Relaxed crystal structures

LiSr2NH2 (Pnma), relaxed in r2SCAN+rVV10:
{"group": "Pnma", "cell": {"a": 7.197, "b": 3.796, "c": 14.475}, "sites": [["Li", "4c", 0.1212, 0.25, 0.2282], ["Sr", "4c", 0.1177, 0.25, 0.915], ["Sr", "4c", 0.1394, 0.25, 0.6048], ["N", "4c", 0.1285, 0.25, 0.0953], ["H", "4c", 0.1149, 0.25, 0.4292], ["H", "4c", 0.3563, 0.25, 0.7718]]}

LiSrN (P42/mmc), relaxed in r2SCAN+rVV10:
{"group": "P4_2/mmc", "cell": {"a": 3.901, "c": 7.038}, "sites": [["Sr", "2e", 0, 0, 0.25], ["Li", "2b", 0.5, 0.5, 0], ["N", "2c", 0, 0.5, 0]]}

LiSr2MnH6 (Fm-3m), relaxed in r2SCAN+rVV10:
{"group": "Fm-3m", "cell": {"a": 7.449}, "sites": [["Mn", "4a", 0, 0, 0], ["Li", "4b", 0.5, 0.5, 0.5], ["Sr", "8c", 0.25, 0.25, 0.25], ["H", "24e", 0.2328, 0, 0]]}

LiSr2MnH6 (P-3m1), relaxed in r2SCAN+rVV10:
{"group": "P-3m1", "cell": {"a": 5.211, "c": 4.634}, "sites": [["Mn", "1a", 0, 0, 0], ["Li", "1b", 0, 0, 0.5], ["Sr", "2d", "1/3", "2/3", 0.7709], ["H", "6i", 0.155, 0.845, 0.216]]}

Li4Sr3Si2N6 (C2/m), relaxed in r2SCAN+rVV10:
{"group": "C2/m", "cell": {"a": 6.19, "b": 10.235, "c": 5.926, "beta": 92.37}, "sites": [["Sr", "4h", 0, 0.1777, 0.5], ["Sr", "2d", 0.5, 0, 0.5], ["Si", "4i", 0.1691, 0, 0.1205], ["Li", "8j", 0.1652, 0.3263, 0.1069], ["N", "8j", 0.2979, 0.1437, 0.2214], ["N", "4i", 0.8772, 0, 0.182]]}

LiSr2CoH6 (Fm-3m), relaxed in r2SCAN+rVV10:
{"group": "Fm-3m", "cell": {"a": 7.474}, "sites": [["Li", "4a", 0, 0, 0], ["Sr", "8c", 0.25, 0.25, 0.25], ["Co", "4b", 0.5, 0.5, 0.5], ["H", "24e", 0.2637, 0, 0]]}

LiSr2CoH6 (Fm-3m), no spin, relaxed in r2SCAN+rVV10:
{"group": "Fm-3m", "cell": {"a": 7.461}, "sites": [["Li", "4a", 0, 0, 0], ["Sr", "8c", 0.25, 0.25, 0.25], ["Co", "4b", 0.5, 0.5, 0.5], ["H", "24e", 0.2751, 0, 0]]}

LiSr2TcH6 (Fm-3m), relaxed in r2SCAN+rVV10:
{"group": "Fm-3m", "cell": {"a": 7.603}, "sites": [["Tc", "4a", 0, 0, 0], ["Li", "4b", 0.5, 0.5, 0.5], ["Sr", "8c", 0.25, 0.25, 0.25], ["H", "24e", 0.2385, 0, 0]]}

LiSr2MnH6 (Fm-3m), relaxed in r2SCANh:
{"group": "Fm-3m", "cell": {"a": 7.466}, "sites": [["Mn", "4a", 0, 0, 0], ["Li", "4b", 0.5, 0.5, 0.5], ["Sr", "8c", 0.25, 0.25, 0.25], ["H", "24e", 0.2336, 0, 0]]}

LiSr2PdH5 (Pmmm), relaxed in r2SCAN+rVV10:
{"group": "Pmmm", "cell": {"a": 3.884, "b": 3.847, "c": 7.426}, "sites": [["Pd", "1a", 0, 0, 0], ["Li", "1c", 0, 0, 0.5], ["Sr", "2t", 0.5, 0.5, 0.248], ["H", "2q", 0, 0, 0.2311], ["H", "1b", 0.5, 0, 0], ["H", "1d", 0.5, 0, 0.5], ["H", "1g", 0, 0.5, 0.5]]}

LiSr2MnH6 (R-3m), relaxed in r2SCAN+rVV10:
{"group": "R-3m", "cell": {"a": 5.24, "c": 26.189}, "sites": [["Mn", "3a", 0, 0, 0], ["Mn", "3b", 0, 0, 0.5], ["Li", "6c", 0, 0, 0.4091], ["Sr", "6c", 0, 0, 0.1267], ["Sr", "6c", 0, 0, 0.2891], ["H", "18h", 0.154, 0.846, 0.4614], ["H", "18h", 0.1785, 0.8215, 0.6294]]}

LiSr2MnH6 (P-3m1), relaxed in r2SCAN+rVV10:
{"group": "P-3m1", "cell": {"a": 5.25, "c": 13.028}, "sites": [["Mn", "1a", 0, 0, 0], ["Li", "1b", 0, 0, 0.5], ["Li", "2d", "1/3", "2/3", 0.8468], ["Mn", "2d", "1/3", "2/3", 0.6637], ["Sr", "2c", 0, 0, 0.2524], ["Sr", "2d", "1/3", "2/3", 0.0888], ["Sr", "2d", "1/3", "2/3", 0.4151], ["H", "6i", 0.8451, 0.1549, 0.0748], ["H", "6i", 0.487, 0.513, 0.7423], ["H", "6i", 0.1779, 0.8221, 0.5877]]}
